Relaxed structures: Fm-3m Ag(100) on I-42d AgAlS2(101)

4 cells of Ag(100) on 1 of AgAlS2(101), with [01-1] along [010]; the film is strained by +1.8% and −1.1% in the plane and −0.4% along its normal. The learned potential PET-MAD placed the film on the substrate, for up to three pairs of terminations. DFT then relaxed up to 6 Å on each side of the interface, with the rest of the substrate held and the rest of the film rigid, and the same atoms of each slab alone.

The interface (32 Ag, 8 Al and 16 S atoms), relaxed in r2SCAN+rVV10:
56
Lattice="5.7075 0 0 2.8537 5.8781 0 0 0 44.8" pbc="T T F"
S 4.214 0.353 7.117
S 4.085 3.973 7.918
Al 3.216 1.971 8.133
Al 2.831 5.673 8.668
S 1.316 1.601 9.189
Ag 5.572 3.585 9.928
S 7.398 5.254 10.597
Ag 2.859 1.194 11.177
S 4.281 3.135 12.066
Al 2.854 4.829 12.47
S 1.175 0.767 13.094
Al 5.707 2.583 13.717
S 7.134 4.276 14.121
Ag 2.854 0.336 14.965
S 4.532 2.152 15.588
Ag 2.854 3.968 16.212
S 1.427 0.028 17.056
Al 5.707 1.722 17.46
S 6.883 3.538 18.083
Al 5.707 5.353 18.707
S 4.281 1.169 19.111
Ag 2.854 3.107 19.954
S 4.532 4.923 20.578
Ag 5.543 0.729 21.307
S 1.38 2.673 21.944
Al 5.68 4.369 22.418
S 3.962 0.265 23.278
Al 2.708 2.14 23.7
S 4.215 3.793 24.018
S 1.368 2.044 25.469
Ag 3.155 5.531 25.493
Ag 6.096 5.078 25.637
Ag 1.878 3.698 27.514
Ag 1.862 0.704 27.626
Ag 4.656 0.752 27.635
Ag 4.675 3.661 27.589
Ag 3.248 2.223 29.606
Ag 6.115 2.208 29.597
Ag 3.25 5.134 29.602
Ag 6.108 5.116 29.603
Ag 1.827 0.73 31.616
Ag 4.678 0.734 31.627
Ag 1.82 3.67 31.629
Ag 4.674 3.663 31.643
Ag 3.249 2.199 33.655
Ag 6.103 2.199 33.655
Ag 3.249 5.138 33.655
Ag 6.103 5.138 33.655
Ag 1.819 0.728 35.694
Ag 4.672 0.728 35.694
Ag 1.819 3.667 35.694
Ag 4.672 3.667 35.694
Ag 3.244 2.199 37.691
Ag 6.098 2.199 37.691
Ag 3.245 5.138 37.691
Ag 6.098 5.138 37.691

The slab of I-42d AgAlS2(101) alone (8 Ag, 8 Al and 16 S atoms), relaxed in r2SCAN+rVV10:
32
Lattice="5.7075 0 0 2.8537 5.8781 0 0 0 32" pbc="T T F"
S 4.214 0.353 6.643
S 4.085 3.973 7.444
Al 3.216 1.971 7.659
Al 2.831 5.673 8.194
S 1.316 1.601 8.715
Ag 5.572 3.585 9.454
S 7.398 5.254 10.123
Ag 2.859 1.194 10.703
S 4.281 3.135 11.592
Al 2.854 4.829 11.996
S 1.175 0.767 12.619
Al 5.707 2.583 13.243
S 7.134 4.276 13.647
Ag 2.854 0.336 14.491
S 4.532 2.152 15.114
Ag 2.854 3.968 15.738
S 1.427 0.028 16.582
Al 5.707 1.722 16.985
S 6.883 3.538 17.609
Al 5.707 5.353 18.233
S 4.281 1.169 18.637
Ag 2.854 3.107 19.48
S 4.532 4.923 20.104
Ag 5.684 0.848 20.747
S 1.437 2.774 21.583
Al 5.709 4.462 21.963
S 4.004 0.416 22.617
Al 2.781 2.197 23.339
S 4.166 4.011 23.564
Ag 0.27 0.391 24.124
Ag 5.877 3.115 24.925
S 2.004 1.711 25.351

The strained slab of Fm-3m Ag(100) alone (24 Ag atoms), relaxed in r2SCAN+rVV10:
24
Lattice="5.7075 0 0 2.8537 5.8781 0 0 0 24" pbc="T T F"
Ag 1.811 0.728 6.949
Ag 4.665 0.728 6.949
Ag 1.811 3.667 6.949
Ag 4.665 3.667 6.949
Ag 3.239 2.196 8.946
Ag 6.093 2.196 8.946
Ag 3.239 5.135 8.946
Ag 6.093 5.135 8.946
Ag 1.814 0.726 10.985
Ag 4.667 0.726 10.985
Ag 1.814 3.665 10.985
Ag 4.667 3.665 10.985
Ag 3.242 2.195 13.015
Ag 6.096 2.195 13.015
Ag 3.242 5.134 13.015
Ag 6.096 5.134 13.015
Ag 1.812 0.724 15.055
Ag 4.666 0.724 15.055
Ag 1.812 3.663 15.055
Ag 4.666 3.663 15.055
Ag 3.238 2.195 17.051
Ag 6.092 2.195 17.051
Ag 3.238 5.134 17.051
Ag 6.092 5.134 17.051

The interface (32 Ag, 8 Al and 16 S atoms), relaxed in r2SCAN+rVV10:
56
Lattice="5.7075 0 0 2.8537 5.8781 0 0 0 44.8" pbc="T T F"
S 2.004 2.576 7.057
Ag 5.906 1.154 7.535
Ag 6.006 3.887 8.316
S 4.156 0.287 8.863
Al 2.778 2.108 9.076
S 4.008 3.885 9.802
Al 2.858 5.718 10.454
S 1.434 1.535 10.84
Ag 5.686 3.453 11.677
S 7.386 5.259 12.312
Ag 2.854 1.197 12.935
S 4.281 3.135 13.779
Al 2.854 4.829 14.183
S 1.175 0.767 14.807
Al 5.707 2.583 15.43
S 7.134 4.276 15.834
Ag 2.854 0.336 16.678
S 4.532 2.152 17.302
Ag 2.854 3.968 17.925
S 1.427 0.028 18.769
Al 5.707 1.722 19.173
S 6.883 3.538 19.796
Al 5.707 5.353 20.42
S 4.286 1.161 20.84
Ag 2.857 3.111 21.685
S 4.522 4.942 22.275
Ag 5.522 0.707 23.029
S 1.341 2.657 23.686
Al 5.708 4.414 24.113
S 3.971 0.304 24.981
Al 2.667 2.15 25.449
S 4.08 3.967 25.592
Ag 7.252 5.47 27.547
Ag 4.387 5.615 27.587
Ag 1.521 2.536 27.711
Ag 4.42 2.51 27.718
Ag 2.962 4.074 29.648
Ag 5.82 4.064 29.648
Ag 2.973 1.058 29.666
Ag 5.8 1.06 29.674
Ag 1.538 2.563 31.674
Ag 4.386 2.57 31.663
Ag 4.391 5.508 31.701
Ag 7.239 5.487 31.721
Ag 2.962 1.092 33.716
Ag 5.815 1.092 33.716
Ag 2.962 4.031 33.716
Ag 5.815 4.031 33.716
Ag 1.531 2.56 35.756
Ag 4.385 2.56 35.756
Ag 4.385 5.499 35.756
Ag 7.239 5.499 35.756
Ag 2.957 1.092 37.753
Ag 5.811 1.092 37.753
Ag 2.957 4.031 37.753
Ag 5.811 4.031 37.753

The slab of I-42d AgAlS2(101) alone (8 Ag, 8 Al and 16 S atoms), relaxed in r2SCAN+rVV10:
32
Lattice="5.7075 0 0 2.8537 5.8781 0 0 0 32" pbc="T T F"
S 2.004 2.576 6.645
Ag 5.906 1.154 7.122
Ag 6.006 3.887 7.904
S 4.156 0.287 8.451
Al 2.778 2.108 8.664
S 4.008 3.885 9.39
Al 2.858 5.718 10.041
S 1.434 1.535 10.428
Ag 5.686 3.453 11.264
S 7.386 5.259 11.9
Ag 2.854 1.197 12.523
S 4.281 3.135 13.367
Al 2.854 4.829 13.771
S 1.175 0.767 14.395
Al 5.707 2.583 15.018
S 7.134 4.276 15.422
Ag 2.854 0.336 16.266
S 4.532 2.152 16.889
Ag 2.854 3.968 17.513
S 1.427 0.028 18.357
Al 5.707 1.722 18.761
S 6.883 3.538 19.384
Al 5.707 5.353 20.008
S 4.263 1.185 20.41
Ag 2.825 3.125 21.32
S 4.546 4.924 21.881
Ag 5.549 0.681 22.551
S 7.003 2.689 23.298
Al 5.67 4.504 23.812
Al 3.183 2.327 24.376
S 4.069 0.327 24.567
S 4.2 3.947 25.365
